Relaxed structures from a DFT study of Si on P's site in InP (F-43m)

They can include metastable forms and reference structures, such as a clean host or a free molecule. Learned potentials proposed many of the starting structures, and made any amorphous part.

A periodic cell (In128P127Si, net moment 1 μB), relaxed in HSE06:
256
Lattice="-11.8044 11.8044 11.8044 11.8044 -11.8044 11.8044 11.8044 11.8044 -11.8044" pbc="T T T"
In 8.854 11.807 -8.85
In 11.812 8.854 -8.845
P 13.285 7.376 -7.373
P 10.329 10.328 -7.377
P 7.376 13.281 -7.377
In 11.805 5.901 -5.901
In 17.705 5.9 -5.902
In 8.852 8.852 -5.903
In 11.801 11.803 -5.901
P 7.377 4.428 -4.427
P 13.279 4.425 -4.426
P 19.18 4.426 -4.427
P 10.328 7.377 -4.427
P 16.23 7.376 -4.426
P 7.372 10.324 -4.429
P 4.426 13.28 -4.428
P 10.314 13.267 -4.428
In 5.902 2.951 -2.952
In 2.952 5.905 -2.952
In 8.853 5.902 -2.952
In 14.754 5.9 -2.951
In 5.899 8.852 -2.952
In 11.803 8.853 -2.952
In 2.951 11.805 -2.952
In 8.844 11.796 -2.951
In 5.903 14.757 -2.953
In 2.951 17.71 -2.953
P 1.478 1.478 -1.476
P 7.379 1.475 -1.475
P 19.185 1.48 -1.473
P 4.427 4.428 -1.477
P 10.329 4.425 -1.476
P 16.229 4.425 -1.476
P 1.475 7.379 -1.476
P 7.377 7.377 -1.477
P 13.279 7.378 -1.475
P 4.426 10.329 -1.476
P 10.327 10.326 -1.476
P 7.376 13.28 -1.477
P 4.428 16.237 -1.481
P 1.476 19.183 -1.476
In 0.005 0.004 0.003
In 5.904 0 -0.001
In 17.71 0 0
In 14.755 2.946 -0.003
In 2.95 2.954 -0.002
In 8.853 2.951 0
In 5.898 5.906 -0.001
In 11.805 5.9 -0.001
In 17.705 5.901 -0.001
In 2.947 8.857 -0.001
In 8.85 8.854 -0.002
In 5.9 11.807 -0.002
In 11.801 11.8 0.003
In 2.951 14.764 -0.008
In 8.849 14.754 0.002
In 0.002 17.708 0.003
P 1.478 -1.476 1.477
P 7.379 -1.475 1.475
P 19.185 -1.472 1.48
P -1.475 1.477 1.476
P 4.423 1.476 1.475
P 10.329 1.476 1.475
P 16.23 1.476 1.476
P 1.472 4.425 1.472
P 7.374 4.431 1.478
P 13.279 4.425 1.475
P 4.424 7.381 1.474
P 10.33 7.381 1.474
P 1.469 10.335 1.469
P 7.379 10.332 1.471
P -1.477 13.281 1.475
P 4.428 13.294 1.462
P 1.477 16.232 1.475
P -1.462 19.181 1.489
In 14.755 -0.003 2.946
In 5.902 2.948 2.947
In 2.934 5.915 2.945
In 8.858 5.902 2.946
In -0.021 8.858 2.93
In 5.89 8.87 2.945
In 2.946 11.825 2.931
In -0.003 14.759 2.95
In 5.902 -2.952 2.951
In 2.95 -0.001 2.954
In 8.853 0.001 2.951
In -0.003 2.953 2.952
In 11.804 2.951 2.95
In 17.706 2.952 2.951
In -2.952 5.902 2.951
In 14.756 5.902 2.951
In 11.806 8.854 2.953
In 8.852 11.807 2.952
In 5.902 14.756 2.951
In -2.952 17.706 2.952
In 2.952 17.706 2.952
P 7.376 -4.427 4.427
P 13.279 -4.425 4.424
P 19.181 -4.426 4.425
P 4.427 -1.476 4.427
P 10.329 -1.475 4.425
P 16.229 -1.475 4.424
P 1.472 1.472 4.425
P 7.374 1.479 4.43
P 13.279 1.475 4.425
P -1.478 4.427 4.427
P 4.405 4.425 4.424
P 10.326 4.431 4.43
P 16.231 4.427 4.427
P -4.426 7.378 4.427
P 1.443 7.386 4.398
P 7.381 7.399 4.423
P 13.28 7.377 4.427
P -1.481 10.332 4.423
P 10.332 10.332 4.425
P 4.417 10.36 4.398
P -4.428 13.281 4.428
P 1.472 13.284 4.423
P 7.377 13.281 4.427
P -1.477 16.232 4.428
P 4.426 16.23 4.428
In 11.805 -5.901 5.9
In 17.706 -5.901 5.9
In 2.952 -2.951 5.905
In 8.853 -2.952 5.901
In 14.754 -2.95 5.9
In 5.898 0 5.906
In 11.804 0 5.9
In 17.705 -0.001 5.9
In 2.934 2.946 5.914
In 8.857 2.948 5.902
In -2.952 2.951 5.901
In 14.756 2.951 5.901
In -5.901 5.903 5.902
In 0.005 5.901 5.902
In 5.947 5.86 5.857
In 11.805 5.906 5.906
In 2.96 8.842 5.851
In -2.948 8.853 5.902
In 8.859 8.87 5.914
In -5.901 11.804 5.903
In -0.001 11.805 5.898
In 5.902 11.799 5.901
In -2.952 14.756 5.901
In 2.951 14.752 5.902
P 13.285 -7.372 7.375
P 10.328 -4.426 7.377
P 16.23 -4.426 7.376
P 1.475 -1.476 7.378
P 7.377 -1.476 7.376
P 13.279 -1.475 7.377
P 4.424 1.475 7.38
P 10.329 1.475 7.381
P -4.426 4.428 7.378
P 1.444 4.399 7.387
P 7.38 4.425 7.399
P 13.28 4.427 7.376
P -7.376 7.379 7.378
P -1.474 7.377 7.377
Si 4.394 7.409 7.409
P 10.329 7.381 7.38
P -4.425 10.329 7.379
P 1.478 10.325 7.36
P 7.406 10.36 7.386
P -7.377 13.28 7.377
P -1.477 13.281 7.378
P 4.427 13.277 7.377
In 2.96 5.853 8.843
In 0.016 8.846 8.846
In 5.953 8.842 8.843
In 2.958 11.787 8.845
In 11.812 -8.844 8.853
In 8.852 -5.903 8.851
In 5.899 -2.951 8.851
In 11.803 -2.951 8.852
In 2.947 0 8.857
In 8.85 -0.001 8.854
In -0.021 2.931 8.858
In 5.89 2.946 8.87
In 11.806 2.954 8.854
In -2.948 5.903 8.853
In 8.859 5.914 8.87
In -5.9 8.854 8.854
In 11.805 8.857 8.857
In -8.853 11.805 8.852
In -2.947 11.802 8.853
In 8.873 11.825 8.857
In 0.002 14.751 8.853
In 5.901 14.752 8.853
P 10.329 -7.377 10.327
P 7.372 -4.428 10.323
P 4.426 -1.476 10.329
P 10.326 -1.476 10.326
P 1.469 1.47 10.334
P 7.379 1.472 10.331
P 13.28 1.478 10.326
P -1.481 4.424 10.332
P 10.332 4.425 10.332
P -4.425 7.379 10.329
P 1.477 7.361 10.326
P -7.378 10.33 10.329
P -1.468 10.324 10.324
P 4.444 10.325 10.325
P 10.335 10.335 10.334
P 1.48 13.272 10.323
P 4.417 4.399 10.36
P 7.406 7.387 10.36
In 8.854 -8.85 11.806
In 11.801 -5.901 11.802
In 2.951 -2.951 11.805
In 8.844 -2.951 11.796
In 5.9 -0.002 11.807
In 11.801 0.003 11.799
In 2.946 2.931 11.825
In 8.852 2.953 11.806
In -5.901 5.904 11.803
In -0.002 5.899 11.805
In 5.902 5.902 11.799
In 2.958 8.846 11.787
In -8.853 8.853 11.805
In -2.947 8.854 11.802
In 8.874 8.858 11.825
In 0.003 11.801 11.801
P 7.376 -7.377 13.28
P 4.426 -4.427 13.28
P 10.314 -4.428 13.266
P 1.476 -1.478 13.281
P 7.376 -1.477 13.279
P -1.477 1.475 13.281
P 4.428 1.463 13.294
P -4.428 4.428 13.281
P 1.472 4.424 13.284
P 7.377 4.427 13.281
P -7.377 7.378 13.28
P -1.477 7.378 13.281
P 4.427 7.377 13.277
P 1.48 10.324 13.272
In 5.903 -2.952 14.756
In 2.951 -0.008 14.764
In 8.85 0.002 14.754
In -0.003 2.95 14.758
In 5.902 2.952 14.756
In -2.952 5.902 14.756
In 2.951 5.903 14.752
In 0.002 8.854 14.751
In 5.901 8.853 14.752
P 4.428 -1.481 16.236
P 1.477 1.476 16.232
P -1.477 4.428 16.232
P 4.426 4.428 16.229
In 2.951 -2.953 17.709
In 0.002 0.003 17.708
In -2.952 2.952 17.706
In 2.952 2.952 17.705
P 1.476 -1.475 19.182
P -1.462 1.49 19.18

A periodic cell (In128P127Si, charge -1), relaxed in HSE06:
256
Lattice="-11.8044 11.8044 11.8044 11.8044 -11.8044 11.8044 11.8044 11.8044 -11.8044" pbc="T T T"
In 8.853 11.805 -8.852
In 11.81 8.853 -8.848
P 13.284 7.377 -7.373
P 10.33 10.329 -7.376
P 7.377 13.282 -7.376
In 11.805 5.9 -5.901
In 17.704 5.899 -5.9
In 8.852 8.852 -5.904
P 7.373 4.431 -4.426
P 19.18 4.424 -4.426
P 4.426 7.378 -4.427
P 10.328 7.378 -4.427
P 7.373 10.324 -4.428
P 4.426 13.28 -4.427
P 10.318 13.27 -4.427
In 11.805 2.948 -2.95
In 14.757 5.899 -2.953
In 11.805 8.855 -2.952
In 8.847 11.799 -2.951
In 5.904 14.756 -2.952
In 5.901 2.952 -2.949
In 2.952 5.904 -2.948
In 8.852 5.904 -2.949
In 5.9 8.852 -2.948
In 2.952 11.804 -2.949
P 1.477 1.477 -1.476
P 19.185 1.478 -1.472
P 4.427 4.428 -1.473
P 10.33 4.427 -1.477
P 16.231 4.424 -1.477
P 1.476 7.379 -1.473
P 7.376 7.377 -1.473
P 13.284 7.379 -1.48
P 4.425 10.328 -1.473
P 10.327 10.327 -1.476
P 1.475 13.282 -1.477
P 7.375 13.279 -1.476
P 4.427 16.236 -1.48
In 0 0.001 0
In 17.702 0.009 0.008
In 14.754 2.948 -0.001
In 2.95 2.952 0.003
In 8.853 2.951 -0.001
In 0 5.901 0.003
In 5.9 5.904 0.009
In 11.81 5.903 -0.006
In 17.705 5.9 -0.001
In 2.952 8.852 0.009
In 8.852 8.854 0.003
In -0.001 11.805 -0.001
In 5.902 11.803 0.003
In 2.951 14.761 -0.006
In 2.949 20.657 -0.001
P 1.477 -1.475 1.477
P 19.185 -1.472 1.478
P -1.475 1.477 1.477
P 4.426 1.466 1.465
P 10.33 1.475 1.474
P 16.231 1.486 1.486
P 1.477 4.429 1.477
P 7.381 4.423 1.473
P 13.281 4.427 1.474
P 4.426 7.378 1.483
P 10.339 7.378 1.465
P 1.471 10.333 1.473
P 7.375 10.327 1.477
P 4.426 13.29 1.465
P 10.327 13.279 1.477
P 1.475 16.233 1.474
P -1.466 19.182 1.486
In 11.805 -2.95 2.948
In 14.754 -0.001 2.948
In 5.898 2.943 2.943
In 8.861 5.906 2.942
In -0.009 8.85 2.942
In 2.954 11.813 2.943
In 5.901 -2.949 2.952
In 2.95 0.003 2.952
In 8.853 -0.001 2.951
In 0.001 2.953 2.953
In 11.805 2.951 2.95
In 17.706 2.957 2.957
In -2.949 5.901 2.952
In 2.951 5.902 2.969
In 14.753 5.903 2.952
In 5.902 8.853 2.969
In 11.801 8.854 2.952
In -2.952 11.805 2.951
In 8.851 11.803 2.953
In -0.001 14.757 2.951
In 5.902 14.752 2.952
In 2.952 17.705 2.952
P 7.373 -4.425 4.431
P 19.18 -4.426 4.424
P 4.427 -1.472 4.428
P 10.33 -1.477 4.427
P 16.231 -1.476 4.424
P 1.477 1.477 4.428
P 7.381 1.474 4.423
P 13.281 1.474 4.427
P -1.474 4.429 4.428
P 4.439 4.411 4.411
P 10.33 4.423 4.423
P 16.229 4.431 4.431
P -4.424 7.379 4.428
P 1.459 7.391 4.411
P 7.393 7.365 4.411
P 13.277 7.377 4.428
P -1.478 10.333 4.423
P 4.413 10.345 4.411
P 10.327 10.327 4.428
P -4.429 13.282 4.427
P 1.471 13.282 4.423
P 7.375 13.278 4.428
P -1.477 16.233 4.427
P 4.425 16.228 4.428
In 11.805 -5.901 5.9
In 17.704 -5.9 5.899
In 14.757 -2.953 5.899
In 2.953 -2.948 5.904
In 8.852 -2.949 5.903
In 0.001 0.003 5.901
In 5.9 0.009 5.903
In 11.81 -0.005 5.902
In 17.705 -0.001 5.9
In 8.861 2.943 5.906
In -2.949 2.952 5.901
In 2.951 2.969 5.902
In 14.753 2.952 5.903
In -5.9 5.904 5.904
In 0.017 5.902 5.902
In 5.89 5.915 5.914
In 11.795 5.904 5.903
In 2.963 8.841 5.914
In -2.943 8.852 5.903
In 8.835 8.853 5.902
In 14.752 8.852 5.904
In -5.901 11.804 5.903
In -0.009 11.813 5.906
In 5.901 11.787 5.902
In 11.801 11.803 5.901
In 2.952 14.747 5.903
In -2.957 14.761 5.902
In 8.852 14.752 5.901
P 13.284 -7.373 7.377
P 4.426 -4.426 7.378
P 10.328 -4.426 7.378
P 1.476 -1.473 7.378
P 7.376 -1.472 7.377
P 13.284 -1.48 7.379
P 4.426 1.483 7.378
P 10.339 1.466 7.378
P -4.424 4.428 7.378
P 1.459 4.411 7.391
P 7.393 4.411 7.364
P 13.277 4.428 7.377
P -7.378 7.378 7.378
P -1.469 7.378 7.378
Si 4.426 7.378 7.378
P 10.321 7.378 7.378
P -4.424 10.328 7.377
P 1.459 10.345 7.364
P 7.393 10.345 7.391
P 13.277 10.328 7.378
P -7.378 13.28 7.377
P -1.486 13.29 7.377
P 4.426 13.273 7.378
P 1.476 16.228 7.377
In -0.009 2.943 8.85
In 2.963 5.915 8.841
In 5.89 8.841 8.841
In 8.861 11.813 8.849
In 11.81 -8.847 8.853
In 8.852 -5.904 8.852
In 11.805 -2.952 8.855
In 5.9 -2.948 8.851
In 2.952 0.009 8.852
In 8.852 0.003 8.854
In 5.902 2.969 8.853
In 11.801 2.952 8.854
In -2.943 5.904 8.852
In 8.835 5.902 8.853
In 14.752 5.904 8.851
In -5.9 8.852 8.851
In 0.017 8.853 8.853
In 11.795 8.852 8.852
In -2.949 11.804 8.854
In 2.951 11.787 8.853
In 5.9 14.747 8.852
P 10.33 -7.376 10.329
P 7.373 -4.427 10.324
P 4.425 -1.473 10.328
P 10.327 -1.475 10.327
P 1.471 1.474 10.332
P 7.375 1.477 10.327
P -1.478 4.423 10.332
P 4.413 4.411 10.345
P 10.327 4.429 10.327
P -4.425 7.377 10.328
P 1.459 7.365 10.345
P 7.393 7.391 10.345
P 13.277 7.379 10.328
P -7.379 10.324 10.324
P -1.474 10.327 10.327
P 4.439 10.345 10.344
P 10.33 10.333 10.332
P -4.427 13.279 10.327
P 1.477 13.278 10.327
In 8.853 -8.852 11.805
In 8.847 -2.951 11.799
In 2.952 -2.949 11.803
In -0.001 -0.001 11.805
In 5.903 0.003 11.803
In 2.954 2.943 11.813
In -2.953 2.951 11.805
In 8.851 2.953 11.803
In -5.901 5.904 11.803
In -0.009 5.906 11.813
In 5.902 5.902 11.787
In 11.801 5.902 11.803
In 8.861 8.85 11.813
In -2.949 8.854 11.803
In 2.951 8.853 11.786
In -5.903 11.799 11.798
In 0.001 11.803 11.803
P 7.377 -7.376 13.281
P 4.426 -4.426 13.28
P 10.318 -4.426 13.27
P 1.475 -1.477 13.281
P 7.376 -1.475 13.278
P 4.426 1.466 13.29
P 10.327 1.477 13.279
P -4.429 4.427 13.281
P 1.471 4.423 13.282
P 7.375 4.429 13.278
P -7.378 7.378 13.28
P -1.486 7.378 13.29
P 4.426 7.378 13.272
P -4.427 10.327 13.278
P 1.477 10.327 13.278
In 2.952 5.904 14.746
In 5.9 8.852 14.746
In 5.904 -2.952 14.756
In 2.951 -0.006 14.761
In -0.001 2.951 14.756
In 5.903 2.952 14.752
In -2.957 5.903 14.761
In 8.852 5.902 14.752
P 4.427 -1.48 16.235
P 1.475 1.474 16.233
P -1.478 4.427 16.233
P 4.425 4.428 16.228
P 1.476 7.377 16.228
In 2.952 2.952 17.704
P -1.466 1.486 19.182
In 2.949 -0.001 20.656

A periodic cell (In128P127Si, net moment 1 μB), relaxed in DD-r2SCAN (10.3% exact exchange):
256
Lattice="-11.784 11.784 11.784 11.784 -11.784 11.784 11.784 11.784 -11.784" pbc="T T T"
In 11.792 8.838 -8.829
In 8.839 11.786 -8.834
P 13.262 7.363 -7.359
P 10.311 10.31 -7.364
P 7.363 13.258 -7.364
In 11.784 5.891 -5.89
In 17.675 5.89 -5.891
In 8.837 8.837 -5.893
In 11.781 11.782 -5.89
P 7.364 4.42 -4.419
P 13.256 4.417 -4.418
P 19.147 4.418 -4.418
P 10.31 7.364 -4.419
P 16.202 7.363 -4.418
P 7.359 10.306 -4.421
P 10.296 13.244 -4.42
P 4.419 13.257 -4.419
In 5.892 2.946 -2.947
In 2.947 5.895 -2.946
In 8.837 5.892 -2.947
In 14.729 5.89 -2.945
In 5.888 8.836 -2.946
In 11.783 8.838 -2.946
In 2.946 11.785 -2.946
In 8.829 11.776 -2.946
In 5.892 14.731 -2.947
In 2.945 17.679 -2.947
P 1.475 1.475 -1.473
P 7.366 1.473 -1.472
P 19.152 1.477 -1.47
P 4.42 4.42 -1.473
P 10.311 4.418 -1.472
P 16.201 4.417 -1.473
P 1.472 7.366 -1.473
P 7.364 7.364 -1.473
P 13.256 7.365 -1.472
P 4.418 10.311 -1.473
P 10.309 10.308 -1.473
P 7.363 13.257 -1.474
P 4.42 16.208 -1.478
P 1.473 19.15 -1.473
In 0.004 0.003 0.004
In 5.893 -0.001 -0.001
In 17.68 0.001 0.001
In 2.945 2.949 -0.001
In 8.838 2.946 0
In 14.73 2.941 -0.002
In 5.887 5.896 0
In 11.784 5.89 -0.001
In 17.674 5.891 0
In 2.942 8.841 0.001
In 8.835 8.839 -0.001
In 5.89 11.786 -0.001
In 11.78 11.779 0.004
In 2.945 14.739 -0.008
In 8.834 14.729 0.003
In 0.001 17.677 0.003
P 1.475 -1.473 1.475
P 7.366 -1.473 1.473
P 19.152 -1.47 1.478
P -1.473 1.474 1.474
P 4.415 1.472 1.473
P 10.311 1.473 1.473
P 16.202 1.474 1.474
P 1.47 4.418 1.47
P 7.361 4.423 1.476
P 13.256 4.418 1.473
P 4.416 7.367 1.474
P 10.311 7.368 1.472
P 1.467 10.317 1.467
P 7.366 10.314 1.47
P 13.257 10.308 1.475
P -1.475 13.258 1.473
P 4.42 13.271 1.46
P 1.474 16.204 1.473
P -1.46 19.148 1.487
In 5.892 -2.947 2.946
In 2.945 -0.001 2.949
In 8.838 0 2.946
In 14.73 -0.003 2.942
In -0.003 2.947 2.948
In 5.891 2.942 2.942
In 11.784 2.946 2.946
In 17.676 2.947 2.947
In -2.947 5.892 2.947
In 2.93 5.903 2.943
In 8.842 5.892 2.942
In 14.73 5.891 2.946
In -0.021 8.842 2.926
In 11.785 8.839 2.949
In 5.881 8.853 2.943
In 2.941 11.804 2.926
In 8.836 11.786 2.948
In -0.003 14.733 2.945
In 5.892 14.73 2.947
In -2.947 17.676 2.946
In 2.947 17.675 2.947
P 7.364 -4.419 4.42
P 13.256 -4.418 4.418
P 19.147 -4.419 4.418
P 4.42 -1.473 4.42
P 10.311 -1.473 4.418
P 16.201 -1.473 4.418
P 1.47 1.47 4.418
P 7.361 1.476 4.423
P 13.256 1.473 4.418
P -1.475 4.42 4.42
P 4.401 4.417 4.417
P 10.308 4.423 4.423
P 16.203 4.42 4.42
P -4.418 7.365 4.42
P 1.442 7.375 4.392
P 7.367 7.383 4.417
P 13.257 7.364 4.42
P -1.478 10.314 4.416
P 4.408 10.341 4.392
P 10.314 10.314 4.418
P -4.421 13.258 4.421
P 1.469 13.262 4.416
P 7.364 13.258 4.42
P -1.474 16.204 4.421
P 4.418 16.202 4.42
In 2.959 8.825 5.847
In 11.784 -5.891 5.891
In 17.675 -5.891 5.89
In 2.947 -2.946 5.895
In 8.837 -2.947 5.892
In 14.729 -2.945 5.89
In 5.887 0 5.896
In 11.784 -0.001 5.89
In 17.674 -0.001 5.891
In -2.947 2.946 5.892
In 2.93 2.943 5.903
In 8.842 2.942 5.892
In 14.73 2.946 5.892
In -5.89 5.893 5.893
In 0.006 5.891 5.892
In 5.925 5.859 5.858
In 11.784 5.896 5.896
In -2.943 8.838 5.893
In 8.841 8.853 5.903
In -5.891 11.783 5.894
In -0.001 11.785 5.888
In 5.892 11.777 5.892
In -2.947 14.731 5.891
In 2.946 14.726 5.893
P 1.475 10.309 7.348
P 13.262 -7.36 7.363
P 10.31 -4.419 7.365
P 16.202 -4.418 7.364
P 1.472 -1.473 7.366
P 7.364 -1.473 7.364
P 13.256 -1.473 7.365
P 4.416 1.474 7.368
P 10.311 1.472 7.368
P -4.418 4.42 7.366
P 1.442 4.392 7.376
P 7.366 4.417 7.383
P 13.257 4.42 7.364
P -7.364 7.366 7.366
P -1.471 7.364 7.365
Si 4.391 7.392 7.392
P 10.31 7.367 7.368
P -4.418 10.311 7.366
P 7.391 10.341 7.375
P -7.365 13.257 7.365
P -1.475 13.258 7.365
P 4.419 13.254 7.365
In 11.792 -8.829 8.838
In 8.836 -5.893 8.837
In 5.888 -2.946 8.837
In 11.783 -2.947 8.838
In 2.942 0 8.842
In 8.835 -0.001 8.839
In -0.021 2.926 8.843
In 11.785 2.949 8.839
In 2.958 5.848 8.826
In -2.943 5.893 8.838
In -5.89 8.839 8.839
In 0.017 8.831 8.831
In 5.936 8.824 8.825
In 11.783 8.841 8.842
In -8.838 11.785 8.838
In -2.942 11.781 8.838
In 2.953 11.766 8.831
In 8.857 11.804 8.843
In 0.002 14.725 8.838
In 5.891 14.726 8.838
In 5.881 2.943 8.854
In 8.841 5.903 8.854
P 10.311 -7.364 10.31
P 7.359 -4.421 10.306
P 4.418 -1.473 10.311
P 10.308 -1.473 10.309
P 1.467 1.467 10.317
P 7.366 1.47 10.314
P 13.257 1.475 10.309
P -1.478 4.416 10.315
P 4.408 4.392 10.342
P 10.314 4.418 10.314
P 1.474 7.347 10.31
P -4.418 7.366 10.311
P 7.392 7.375 10.342
P -7.366 10.312 10.312
P -1.466 10.306 10.306
P 4.436 10.308 10.309
P 10.316 10.317 10.317
P 1.477 13.249 10.306
In 8.839 -8.835 11.787
In 11.781 -5.891 11.783
In 2.946 -2.946 11.785
In 8.828 -2.946 11.776
In 5.89 -0.002 11.787
In 11.78 0.003 11.779
In 2.941 2.926 11.804
In 8.836 2.947 11.786
In -5.891 5.893 11.784
In -0.002 5.887 11.785
In 5.892 5.891 11.778
In -8.838 8.837 11.785
In -2.942 8.838 11.782
In 2.953 8.831 11.767
In 8.858 8.842 11.804
In 0.003 11.781 11.781
P 10.296 -4.42 13.244
P 1.477 10.306 13.25
P 7.363 -7.364 13.258
P 4.418 -4.42 13.257
P 7.363 -1.474 13.257
P -1.475 1.472 13.258
P 4.42 1.459 13.271
P -4.421 4.42 13.258
P 1.469 4.416 13.262
P 7.364 4.42 13.259
P -7.365 7.365 13.258
P -1.475 7.365 13.259
P 4.419 7.364 13.254
In 5.892 -2.948 14.731
In 2.945 -0.008 14.739
In 8.834 0.002 14.729
In -0.003 2.945 14.734
In 5.892 2.946 14.731
In -2.947 5.891 14.731
In 2.946 5.893 14.727
In 0.002 8.838 14.726
In 5.891 8.838 14.727
P 4.42 -1.478 16.209
P 1.474 1.473 16.204
P -1.475 4.42 16.204
P 4.418 4.42 16.202
In 2.945 -2.948 17.679
In 0.001 0.002 17.678
In -2.947 2.946 17.676
In 2.947 2.947 17.675
P 1.473 -1.473 19.15
P -1.46 1.487 19.148
